Relaxed crystal structures

La4ON3 (Pm-3m), relaxed in r2SCAN:
{"group": "Pm-3m", "cell": {"a": 5.26}, "sites": [["La", "1a", 0, 0, 0], ["La", "3c", 0, 0.5, 0.5], ["N", "3d", 0.5, 0, 0], ["O", "1b", 0.5, 0.5, 0.5]]}

La2Th2CN3 (Pmmm), relaxed in r2SCAN:
{"group": "Pmmm", "cell": {"a": 3.748, "b": 7.478, "c": 5.266}, "sites": [["C", "1a", 0, 0, 0], ["N", "1e", 0, 0.5, 0], ["Th", "2o", 0.5, 0.251, 0], ["La", "1c", 0, 0, 0.5], ["La", "1g", 0, 0.5, 0.5], ["N", "2p", 0.5, 0.2547, 0.5]]}

La2Th2CN3 (R-3m), relaxed in r2SCAN:
{"group": "R-3m", "cell": {"a": 3.745, "c": 36.594}, "sites": [["C", "3a", 0, 0, 0], ["N", "3b", 0, 0, 0.5], ["La", "6c", 0, 0, 0.1262], ["N", "6c", 0, 0, 0.2542], ["Th", "6c", 0, 0, 0.3761]]}

La2YThN4 (R-3m), relaxed in r2SCAN:
{"group": "R-3m", "cell": {"a": 3.652, "c": 35.929}, "sites": [["Th", "3a", 0, 0, 0], ["Y", "3b", 0, 0, 0.5], ["La", "6c", 0, 0, 0.2464], ["N", "6c", 0, 0, 0.128], ["N", "6c", 0, 0, 0.371]]}

La2YThN4 (R-3m), relaxed in PBEsol:
{"group": "R-3m", "cell": {"a": 3.622, "c": 35.586}, "sites": [["Th", "3a", 0, 0, 0], ["Y", "3b", 0, 0, 0.5], ["La", "6c", 0, 0, 0.2463], ["N", "6c", 0, 0, 0.128], ["N", "6c", 0, 0, 0.3711]]}

La3HfN4 (P2/c), relaxed in r2SCAN:
{"group": "P2/c", "cell": {"a": 6.23, "b": 7.233, "c": 6.153, "beta": 109.11}, "sites": [["La", "2e", 0, 0.1297, 0.25], ["La", "2e", 0, 0.6195, 0.25], ["La", "2f", 0.5, 0.8689, 0.25], ["Hf", "2f", 0.5, 0.3719, 0.25], ["N", "4g", 0.2742, 0.1615, 0.0339], ["N", "4g", 0.283, 0.3884, 0.4902]]}

BaYHf2N4 (R-3m), relaxed in r2SCAN:
{"group": "R-3m", "cell": {"a": 3.33, "c": 35.624}, "sites": [["Ba", "3a", 0, 0, 0], ["Y", "3b", 0, 0, 0.5], ["Hf", "6c", 0, 0, 0.2453], ["N", "6c", 0, 0, 0.126], ["N", "6c", 0, 0, 0.3926]]}

La2YThN4 (P2/m), relaxed in r2SCAN:
{"group": "P2/m", "cell": {"a": 6.368, "b": 3.652, "c": 6.283, "beta": 109.19}, "sites": [["Th", "1a", 0, 0, 0], ["Y", "1f", 0, 0.5, 0.5], ["La", "1e", 0.5, 0.5, 0], ["La", "1g", 0.5, 0, 0.5], ["N", "2n", 0.2288, 0.5, 0.2438], ["N", "2m", 0.2316, 0, 0.7451]]}

CaLaTh2N4 (P2/m), relaxed in r2SCAN:
{"group": "P2/m", "cell": {"a": 6.308, "b": 3.683, "c": 6.357, "beta": 109.49}, "sites": [["La", "1a", 0, 0, 0], ["Ca", "1f", 0, 0.5, 0.5], ["Th", "1e", 0.5, 0.5, 0], ["Th", "1g", 0.5, 0, 0.5], ["N", "2n", 0.272, 0.5, 0.2573], ["N", "2m", 0.2751, 0, 0.7604]]}

La2LuThN4 (P2/m), relaxed in r2SCAN:
{"group": "P2/m", "cell": {"a": 6.329, "b": 3.625, "c": 6.231, "beta": 109.13}, "sites": [["Th", "1a", 0, 0, 0], ["Lu", "1f", 0, 0.5, 0.5], ["La", "1e", 0.5, 0.5, 0], ["La", "1g", 0.5, 0, 0.5], ["N", "2n", 0.2259, 0.5, 0.2479], ["N", "2m", 0.2275, 0, 0.7395]]}

La2CeThN4 (P2/m), relaxed in r2SCAN:
{"group": "P2/m", "cell": {"a": 6.403, "b": 3.682, "c": 6.373, "beta": 109.37}, "sites": [["Th", "1a", 0, 0, 0], ["Ce", "1f", 0, 0.5, 0.5], ["La", "1e", 0.5, 0.5, 0], ["La", "1g", 0.5, 0, 0.5], ["N", "2n", 0.2297, 0.5, 0.2397], ["N", "2m", 0.2319, 0, 0.7478]]}

La2YThN4 (Imma), relaxed in r2SCAN:
{"group": "Imma", "cell": {"a": 7.307, "b": 7.326, "c": 10.31}, "sites": [["Th", "4a", 0, 0, 0], ["La", "4b", 0, 0, 0.5], ["Y", "4c", 0.25, 0.25, 0.25], ["La", "4d", 0.25, 0.25, 0.75], ["N", "8h", 0, 0.0116, 0.2434], ["N", "8i", 0.2362, 0.25, 0.0072]]}

La2YThN4 (P2/c), relaxed in r2SCAN:
{"group": "P2/c", "cell": {"a": 6.363, "b": 7.28, "c": 6.306, "beta": 109.23}, "sites": [["La", "2e", 0, 0.1205, 0.25], ["La", "2e", 0, 0.629, 0.25], ["Y", "2f", 0.5, 0.8778, 0.25], ["Th", "2f", 0.5, 0.3701, 0.25], ["N", "4g", 0.2692, 0.1244, 0.0067], ["N", "4g", 0.2706, 0.3748, 0.5069]]}
